Relaxed structures from a DFT study of C2H4 adsorbed on amorphous InGaZnO4 with 6.9 OH per nm²

They can include metastable forms and reference structures, such as a clean host or a free molecule. Learned potentials proposed many of the starting structures, and made any amorphous part.

A slab (C2Ga12H18In12O55Zn12), relaxed in r2SCAN+rVV10 with the first 49 atoms held:
111
Lattice="10.829 0 0 0.3179 10.7511 0 0 0 33" pbc="T T F"
H 6.159 1.301 5.038
H 9.985 6.903 5
O 6.706 1.677 5.732
H 1.831 8.44 5.737
O 10.09 6.826 5.95
H 6.772 5.285 6.134
O 8.868 9.608 6.05
O 2.513 8.651 6.381
H 3.297 10.146 6.561
Zn 3.717 7.121 6.902
Zn 6.086 3.032 7.03
O 6.423 4.947 6.963
O 2.601 5.678 7.016
In 7.698 0.346 7.124
Zn 0.766 6.134 7.088
Ga 9.493 8.29 7.071
O 3.888 10.652 7.162
O 5.386 7.717 7.442
O 4.489 2.702 8.114
O 0.259 7.92 8.051
O 1.716 3.176 8.243
Zn 1.709 9.127 8.236
Ga 4.83 9.322 8.173
O 7.258 2.042 8.269
In 2.622 1.39 8.402
H 9.552 5.044 8.396
O 10.501 5.272 8.447
O 8.415 7.617 8.45
O 6.345 10.305 8.376
In 3.377 4.463 8.578
In 6.727 6.307 8.645
O 9.246 10.389 8.787
O 0.994 0.127 8.881
O 3.435 8.629 9.243
In 5.629 1.426 9.6
O 8.09 4.944 9.619
O 4.987 5.459 9.582
Ga 10.218 0.599 9.681
O 9.913 2.411 9.734
Zn 8.079 2.971 9.749
In 10.23 7.105 9.838
In 7.68 9.351 9.783
In 0.573 3.853 9.89
O 3.678 0.929 10.12
O 2.184 5.177 10.183
Zn 4.381 7.154 10.381
O 6.287 7.765 10.385
O 6.467 2.804 10.964
Zn 2.419 8.977 10.968
O 0.563 8.515 10.87
O 6.566 0.071 10.957
O 1.551 2.374 11.138
O 10.401 5.537 11.209
Zn 5.665 4.568 11.273
Ga 8.678 4.981 11.43
O 8.769 8.32 11.429
O 9.974 0.348 11.522
Ga 2.912 1.194 11.876
O 3.279 7.302 11.901
Ga 7.13 7.553 12.096
Ga 10.27 9.341 12.073
O 8.935 3.325 12.22
O 7.175 5.717 12.202
In 2.292 5.421 12.284
O 3.062 10.1 12.325
In 10.761 2.169 12.454
In 6.53 1.241 12.587
O 4.29 4.642 12.682
O 4.449 1.7 12.901
O 5.969 8.477 13.187
Zn 4.073 8.588 13.158
O 1.626 1.29 13.455
O 0.986 4.039 13.543
Ga 4.819 3.294 13.798
O 1.183 6.575 13.788
O 10.771 9.554 13.832
O 7.831 10.701 13.909
O 6.654 2.853 14.017
Ga 8.432 3.351 14.023
H 5.913 5.797 14.151
Zn 1.841 10.243 14.173
H 1.708 7.257 14.259
O 9.749 2.086 14.448
O 8.253 7.734 14.361
Ga 7.053 9.164 14.525
Zn 9.24 0.292 14.744
O 9.104 4.936 14.667
O 2.854 8.635 14.711
Ga 0.16 5.29 14.761
In 1.603 2.541 15.066
O 6.151 5.569 15.059
Zn 10.023 8.307 15.127
O 3.682 3.208 15.295
Ga 7.839 6.19 15.403
H 3.256 8.661 15.585
H 3.775 3.986 15.858
O 1.442 0.652 15.995
O 10.633 6.741 16.05
O 0.913 4.17 16.201
O 6.345 9.306 16.184
O 9.632 9.873 16.303
H 6.02 10.197 16.347
H 0.786 0.463 16.674
H 8.795 9.811 16.78
H 0.35 4.025 16.966
C 8.44 6.565 17.24
C 9.965 6.528 17.312
H 8.046 7.549 17.506
H 10.296 5.562 17.705
H 8.003 5.852 17.942
H 10.351 7.292 17.995

A slab (C2Ga12H18In12O55Zn12), relaxed in r2SCAN+rVV10 with the first 49 atoms held:
111
Lattice="10.829 0 0 0.3179 10.7511 0 0 0 33" pbc="T T F"
H 6.159 1.301 5.038
H 9.985 6.903 5
O 6.706 1.677 5.732
H 1.831 8.44 5.737
O 10.09 6.826 5.95
H 6.772 5.285 6.134
O 8.868 9.608 6.05
O 2.513 8.651 6.381
H 3.297 10.146 6.561
Zn 3.717 7.121 6.902
Zn 6.086 3.032 7.03
O 6.423 4.947 6.963
O 2.601 5.678 7.016
In 7.698 0.346 7.124
Zn 0.766 6.134 7.088
Ga 9.493 8.29 7.071
O 3.888 10.652 7.162
O 5.386 7.717 7.442
O 4.489 2.702 8.114
O 0.259 7.92 8.051
O 1.716 3.176 8.243
Zn 1.709 9.127 8.236
Ga 4.83 9.322 8.173
O 7.258 2.042 8.269
In 2.622 1.39 8.402
H 9.552 5.044 8.396
O 10.501 5.272 8.447
O 8.415 7.617 8.45
O 6.345 10.305 8.376
In 3.377 4.463 8.578
In 6.727 6.307 8.645
O 9.246 10.389 8.787
O 0.994 0.127 8.881
O 3.435 8.629 9.243
In 5.629 1.426 9.6
O 8.09 4.944 9.619
O 4.987 5.459 9.582
Ga 10.218 0.599 9.681
O 9.913 2.411 9.734
Zn 8.079 2.971 9.749
In 10.23 7.105 9.838
In 7.68 9.351 9.783
In 0.573 3.853 9.89
O 3.678 0.929 10.12
O 2.184 5.177 10.183
Zn 4.381 7.154 10.381
O 6.287 7.765 10.385
O 6.467 2.804 10.964
Zn 2.419 8.977 10.968
O 0.557 8.519 10.871
O 6.569 0.068 10.968
O 1.546 2.368 11.134
O 10.406 5.541 11.207
Zn 5.666 4.564 11.279
Ga 8.685 4.984 11.429
O 9.963 0.345 11.524
O 8.76 8.313 11.463
Ga 2.908 1.192 11.878
O 3.285 7.308 11.899
Ga 7.105 7.539 12.063
Ga 10.273 9.339 12.084
O 8.935 3.322 12.202
O 7.185 5.713 12.208
In 2.3 5.426 12.284
O 3.072 10.101 12.319
In 10.759 2.169 12.454
In 6.528 1.234 12.606
O 4.293 4.647 12.685
O 4.448 1.702 12.9
O 5.985 8.404 13.206
Zn 4.08 8.593 13.168
O 1.62 1.291 13.455
O 1 4.045 13.543
Ga 4.812 3.295 13.797
O 1.201 6.586 13.784
O 10.758 9.566 13.844
O 6.654 2.872 14.006
Ga 8.429 3.391 14.004
O 7.774 10.694 13.99
Zn 1.855 10.251 14.202
H 5.947 5.882 14.296
H 1.727 7.256 14.27
O 9.727 2.107 14.44
O 9.117 4.998 14.584
Ga 6.943 9.171 14.599
Zn 9.214 0.306 14.725
Ga 0.168 5.306 14.749
O 8.219 7.832 14.731
O 2.876 8.652 14.726
In 1.587 2.543 15.074
O 6.205 5.57 15.172
Zn 10.059 8.371 15.218
O 3.671 3.209 15.293
Ga 7.896 6.165 15.544
H 3.379 8.752 15.544
H 3.786 3.969 15.877
O 1.437 0.659 16.01
O 10.676 6.754 16.05
O 5.775 9.406 15.964
O 0.845 4.157 16.209
H 5.674 10.337 16.183
O 9.852 10.01 16.357
H 0.683 0.446 16.573
H 0.221 3.988 16.921
H 9.139 9.993 17.001
C 8.662 6.026 17.358
C 10.094 6.57 17.36
H 8.637 4.961 17.613
H 10.118 7.55 17.846
H 10.778 5.927 17.924
H 8.051 6.541 18.102

A slab (C2Ga12H18In12O55Zn12), relaxed in r2SCAN+rVV10 with the first 49 atoms held:
111
Lattice="10.829 0 0 0.3179 10.7511 0 0 0 33" pbc="T T F"
H 6.159 1.301 5.038
H 9.985 6.903 5
O 6.706 1.677 5.732
H 1.831 8.44 5.737
O 10.09 6.826 5.95
H 6.772 5.285 6.134
O 8.868 9.608 6.05
O 2.513 8.651 6.381
H 3.297 10.146 6.561
Zn 3.717 7.121 6.902
Zn 6.086 3.032 7.03
O 6.423 4.947 6.963
O 2.601 5.678 7.016
In 7.698 0.346 7.124
Zn 0.766 6.134 7.088
Ga 9.493 8.29 7.071
O 3.888 10.652 7.162
O 5.386 7.717 7.442
O 4.489 2.702 8.114
O 0.259 7.92 8.051
O 1.716 3.176 8.243
Zn 1.709 9.127 8.236
Ga 4.83 9.322 8.173
O 7.258 2.042 8.269
In 2.622 1.39 8.402
H 9.552 5.044 8.396
O 10.501 5.272 8.447
O 8.415 7.617 8.45
O 6.345 10.305 8.376
In 3.377 4.463 8.578
In 6.727 6.307 8.645
O 9.246 10.389 8.787
O 0.994 0.127 8.881
O 3.435 8.629 9.243
In 5.629 1.426 9.6
O 8.09 4.944 9.619
O 4.987 5.459 9.582
Ga 10.218 0.599 9.681
O 9.913 2.411 9.734
Zn 8.079 2.971 9.749
In 10.23 7.105 9.838
In 7.68 9.351 9.783
In 0.573 3.853 9.89
O 3.678 0.929 10.12
O 2.184 5.177 10.183
Zn 4.381 7.154 10.381
O 6.287 7.765 10.385
O 6.467 2.804 10.964
Zn 2.419 8.977 10.968
O 0.562 8.527 10.856
O 6.587 0.082 10.97
O 1.548 2.376 11.226
O 10.412 5.533 11.206
Zn 5.684 4.59 11.275
Ga 8.69 4.971 11.431
O 8.776 8.325 11.409
O 9.999 0.373 11.532
Ga 2.9 1.212 11.875
O 3.262 7.325 11.877
Ga 10.265 9.36 12.041
Ga 7.146 7.548 12.114
O 8.943 3.294 12.181
O 7.189 5.712 12.206
In 2.256 5.441 12.266
O 2.974 10.148 12.338
In 6.501 1.272 12.587
In 10.8 2.181 12.584
O 4.238 4.646 12.612
O 4.42 1.686 12.894
O 5.95 8.53 13.12
Zn 4.073 8.599 13.115
O 0.978 4.081 13.588
O 1.108 6.704 13.644
O 1.618 1.349 13.72
Ga 4.739 3.306 13.73
O 10.723 9.657 13.806
O 6.586 2.961 13.972
Ga 8.375 3.361 13.963
O 7.33 0.048 14.07
H 1.714 7.325 14.113
Zn 1.834 10.228 14.106
O 8.258 7.858 14.238
O 9.651 2.109 14.468
O 9.102 4.933 14.502
Ga 6.967 9.169 14.516
O 2.833 8.573 14.613
Zn 9.124 0.332 14.713
Ga 10.989 5.446 14.708
Zn 10.145 8.397 15.096
In 1.613 2.765 15.269
O 3.764 3.332 15.302
Ga 8.352 6.37 15.382
H 3.152 8.556 15.52
H 3.872 4.147 15.808
O 10.13 6.734 15.914
O 1.224 4.784 16.12
O 6.151 9.013 16.132
O 6.88 6.08 16.345
O 9.7 9.967 16.307
O 1.466 10.311 16.285
H 6.445 6.927 16.519
H 0.514 10.293 16.547
H 6.011 9.861 16.562
H 2.944 0.266 16.913
H 0.845 4.988 16.98
H 9.003 9.864 16.96
C 1.896 0.36 17.216
C 1.456 1.802 17.216
H 0.432 1.896 17.588
H 2.102 2.392 17.875
H 2.115 10.647 18.206

A slab (C2Ga12H18In12O55Zn12), relaxed in r2SCAN+rVV10 with the first 49 atoms held:
111
Lattice="10.829 0 0 0.3179 10.7511 0 0 0 33" pbc="T T F"
H 6.159 1.301 5.038
H 9.985 6.903 5
O 6.706 1.677 5.732
H 1.831 8.44 5.737
O 10.09 6.826 5.95
H 6.772 5.285 6.134
O 8.868 9.608 6.05
O 2.513 8.651 6.381
H 3.297 10.146 6.561
Zn 3.717 7.121 6.902
Zn 6.086 3.032 7.03
O 6.423 4.947 6.963
O 2.601 5.678 7.016
In 7.698 0.346 7.124
Zn 0.766 6.134 7.088
Ga 9.493 8.29 7.071
O 3.888 10.652 7.162
O 5.386 7.717 7.442
O 4.489 2.702 8.114
O 0.259 7.92 8.051
O 1.716 3.176 8.243
Zn 1.709 9.127 8.236
Ga 4.83 9.322 8.173
O 7.258 2.042 8.269
In 2.622 1.39 8.402
H 9.552 5.044 8.396
O 10.501 5.272 8.447
O 8.415 7.617 8.45
O 6.345 10.305 8.376
In 3.377 4.463 8.578
In 6.727 6.307 8.645
O 9.246 10.389 8.787
O 0.994 0.127 8.881
O 3.435 8.629 9.243
In 5.629 1.426 9.6
O 8.09 4.944 9.619
O 4.987 5.459 9.582
Ga 10.218 0.599 9.681
O 9.913 2.411 9.734
Zn 8.079 2.971 9.749
In 10.23 7.105 9.838
In 7.68 9.351 9.783
In 0.573 3.853 9.89
O 3.678 0.929 10.12
O 2.184 5.177 10.183
Zn 4.381 7.154 10.381
O 6.287 7.765 10.385
O 6.467 2.804 10.964
Zn 2.419 8.977 10.968
O 0.56 8.514 10.873
O 6.564 0.071 10.963
O 1.534 2.349 11.105
O 10.4 5.522 11.201
Zn 5.691 4.593 11.278
Ga 8.681 4.972 11.439
O 9.953 0.345 11.521
O 8.764 8.313 11.452
Ga 2.878 1.187 11.843
O 3.32 7.336 11.917
Ga 7.105 7.549 12.092
Ga 10.276 9.336 12.088
O 8.902 3.284 12.202
O 7.188 5.714 12.212
In 2.307 5.45 12.262
O 3.062 10.108 12.315
In 10.759 2.169 12.446
In 6.609 1.272 12.574
O 4.268 4.614 12.641
O 4.466 1.654 12.886
Zn 4.106 8.653 13.212
O 6.016 8.425 13.257
O 1.643 1.322 13.447
O 0.982 4.032 13.519
Ga 4.764 3.272 13.746
O 1.21 6.588 13.709
O 10.822 9.622 13.821
O 6.615 2.931 14.026
Ga 8.42 3.352 14.014
O 7.81 10.743 13.962
H 4.264 0.596 14.098
H 1.753 7.291 14.162
Zn 1.952 10.286 14.213
O 9.755 2.109 14.455
O 9.133 4.941 14.527
O 8.367 7.943 14.594
Ga 6.998 9.203 14.646
Zn 9.247 0.288 14.697
Ga 0.212 5.343 14.711
O 2.687 8.489 14.675
O 4.453 10.575 14.715
In 1.5 2.55 15.085
Zn 10.304 8.418 15.239
O 3.645 3.152 15.252
Ga 8.523 6.371 15.542
H 3.038 8.493 15.57
H 5.403 0.931 15.928
H 3.729 3.885 15.872
C 4.784 0.03 15.982
O 1.42 0.676 16.035
O 10.35 6.665 15.954
O 1.006 4.294 16.163
C 5.968 9.569 16.288
O 10.029 10.07 16.348
H 0.598 0.428 16.485
H 5.341 8.704 16.538
O 7.209 5.854 16.648
H 4.002 0.196 16.732
H 0.535 4.366 16.997
H 6.709 6.599 16.989
H 9.392 10.019 17.064
H 6.607 9.761 17.154
